Relaxed structures from a DFT study of these cases:
- Si3H8 adsorbed on amorphous SiO2 with 4.1 OH per nm²
- the reaction O-H* + Si3H8 → O-SiH(SiH3)2* + H2 on amorphous SiO2 with 4.1 OH per nm²
- the reaction O-H* + Si3H8 → O-SiH2(SiH3)* + SiH4 on amorphous SiO2 with 4.1 OH per nm²

They can include metastable forms and reference structures, such as a clean host or a free molecule. Learned potentials proposed many of the starting structures, and made any amorphous part.

A slab (H16O60Si31), relaxed in r2SCAN+rVV10 with the first 34 atoms held:
107
Lattice="12.0481 0 0 -0.1842 12.0409 0 0 0 32.5" pbc="T T F"
H 6.495 8.504 6
H 1.397 2.37 6.221
H 5.891 4.253 6.189
H 11.44 11.547 6.236
O 0.269 11.591 6.618
O 0.771 2.226 6.933
O 8.161 3.645 7.092
H 10.633 4.226 7.212
Si 6.606 3.958 7.436
Si 6.571 8.685 7.449
Si 0.771 0.764 7.654
O 7.192 10.182 7.744
H 2.94 4.14 7.884
Si 9.444 3.98 8.027
O 5.941 2.668 8.148
O 7.549 7.546 8.092
O 5.076 8.57 8.086
O 2.237 0.405 8.21
O 6.488 5.182 8.481
O 9.145 0.083 8.704
O 11.695 0.874 8.784
O 9.067 5.368 8.81
O 3.884 10.753 8.875
O 9.703 2.679 8.951
Si 7.654 6.183 8.968
Si 7.948 10.878 9.001
Si 3.326 0.06 9.347
Si 10.2 1.178 9.301
Si 4.285 9.267 9.312
O 8.806 9.659 9.647
O 2.968 8.441 9.835
O 6.863 11.426 10.101
O 5.329 9.28 10.562
O 2.308 11.819 10.685
Si 3.016 4.297 9.328
O 3.017 5.894 9.455
O 4.47 1.165 9.66
Si 5.365 2.515 9.669
O 4.383 3.746 9.988
O 1.804 3.6 10.152
O 7.322 6.419 10.536
Si 2.853 7.019 10.57
O 6.529 2.624 10.806
O 10.35 1.095 10.902
Si 9.195 9.475 11.217
O 1.408 6.78 11.274
O 11.726 3.279 11.546
O 10.679 10.001 11.512
O 4.134 7.029 11.577
Si 1.294 3.312 11.664
O 9.001 7.961 11.714
Si 7.105 11.493 11.706
O 9.04 3.183 11.774
Si 10.448 2.365 11.912
Si 4.962 8.401 11.91
O 7.962 0.865 12.036
Si 7.606 2.439 12.009
Si 7.656 7.082 11.966
Si 2.009 0.28 12.14
O 8.178 10.365 12.104
O 1.944 1.914 12.206
O 0.334 11.786 12.382
O 6.408 7.998 12.489
O 1.688 4.568 12.648
Si 1.177 6.119 12.742
O 5.862 11.327 12.726
O 3.968 9.261 12.843
Si 11.424 10.577 12.823
O 7.941 6.051 13.17
O 11.714 6.142 13.347
O 2.76 11.624 13.273
O 10.725 1.832 13.404
O 0.228 9.319 13.375
O 7.122 2.769 13.515
O 1.966 7.171 13.71
O 10.375 11.234 13.897
Si 3.373 10.275 13.954
Si 1.176 8.449 14.369
Si 5.951 11.287 14.379
Si 10.291 0.71 14.481
H 8.022 10.442 14.541
Si 8.24 6.461 14.729
O 8.738 0.961 14.808
H 2.572 2.406 14.803
Si 11.198 6.603 14.84
O 9.707 7.185 14.752
O 6.217 0.741 14.944
Si 7.37 1.869 14.873
O 2.294 9.486 14.881
O 7.13 10.275 14.866
O 4.571 10.683 14.937
H 7.035 8.342 15.136
O 7.114 7.403 15.365
O 0.159 7.749 15.426
O 8.352 5.109 15.628
O 11.159 0.917 15.812
O 11.109 5.318 15.838
H 9.256 4.933 15.937
H 11.886 4.776 16.018
H 7.527 3.714 16.07
Si 2.035 2.438 16.183
O 7.279 2.775 16.18
H 0.937 11.434 16.208
H 1.339 3.75 16.359
Si 0.525 0.693 16.616
H 3.149 2.4 17.161
H 0.221 0.647 18.065

A slab (H16O60Si31), relaxed in r2SCAN+rVV10 with the first 34 atoms held:
107
Lattice="12.0481 0 0 -0.1842 12.0409 0 0 0 32.5" pbc="T T F"
H 6.495 8.504 6
H 1.397 2.37 6.221
H 5.891 4.253 6.189
H 11.44 11.547 6.236
O 0.269 11.59 6.618
O 0.771 2.226 6.933
O 8.161 3.645 7.092
H 10.634 4.226 7.212
Si 6.606 3.958 7.436
Si 6.571 8.685 7.449
Si 0.771 0.764 7.654
O 7.192 10.182 7.744
H 2.94 4.14 7.884
Si 9.444 3.98 8.027
O 5.941 2.668 8.148
O 7.549 7.546 8.092
O 5.076 8.57 8.086
O 2.237 0.405 8.21
O 6.488 5.182 8.481
O 9.145 0.083 8.704
O 11.695 0.874 8.784
O 9.067 5.368 8.81
O 3.884 10.753 8.875
O 9.703 2.679 8.951
Si 7.654 6.183 8.968
Si 7.948 10.878 9.001
Si 3.326 0.06 9.347
Si 10.2 1.178 9.301
Si 4.285 9.267 9.312
O 8.806 9.659 9.647
O 2.968 8.441 9.835
O 6.863 11.426 10.101
O 5.329 9.28 10.562
O 2.308 11.819 10.685
Si 3.014 4.296 9.328
O 3.013 5.892 9.457
O 4.47 1.164 9.662
Si 5.365 2.516 9.669
O 4.381 3.746 9.988
O 1.803 3.597 10.151
O 7.322 6.419 10.536
Si 2.852 7.019 10.57
O 6.528 2.627 10.806
O 10.351 1.095 10.902
Si 9.195 9.475 11.217
O 1.407 6.783 11.274
O 11.727 3.277 11.55
O 10.681 9.999 11.511
O 4.134 7.028 11.576
Si 1.294 3.311 11.664
O 9 7.962 11.714
Si 7.106 11.493 11.705
O 9.04 3.182 11.776
Si 10.448 2.364 11.914
Si 4.962 8.4 11.909
O 7.961 0.866 12.034
Si 7.605 2.439 12.008
Si 7.656 7.082 11.966
Si 2.01 0.28 12.14
O 8.179 10.366 12.104
O 1.946 1.914 12.208
O 0.334 11.785 12.382
O 6.407 7.997 12.49
O 1.689 4.569 12.644
Si 1.177 6.119 12.741
O 5.863 11.325 12.727
O 3.967 9.26 12.842
Si 11.425 10.576 12.823
O 7.941 6.05 13.169
O 11.715 6.141 13.349
O 2.76 11.624 13.274
O 10.722 1.828 13.406
O 0.23 9.318 13.374
O 7.12 2.769 13.515
O 1.967 7.169 13.711
O 10.376 11.231 13.897
Si 3.373 10.274 13.954
Si 1.178 8.448 14.369
Si 5.951 11.287 14.38
Si 10.286 0.706 14.482
H 8.023 10.448 14.549
Si 8.242 6.459 14.728
O 8.731 0.954 14.802
H 2.377 2.595 14.833
Si 11.201 6.602 14.842
O 9.709 7.181 14.75
O 6.212 0.741 14.944
Si 7.368 1.867 14.872
O 2.297 9.484 14.881
O 7.13 10.275 14.869
O 4.572 10.68 14.937
H 7.036 8.338 15.136
O 7.117 7.4 15.366
O 0.161 7.75 15.427
O 8.354 5.106 15.626
O 11.145 0.912 15.82
O 11.113 5.32 15.843
H 9.256 4.931 15.939
H 7.531 3.711 16.068
H 11.897 4.81 16.074
H 0.953 11.449 16.119
O 7.284 2.772 16.179
Si 1.974 2.471 16.255
Si 0.517 0.667 16.608
H 1.282 3.74 16.637
H 3.178 2.35 17.112
H 0.222 0.526 18.053
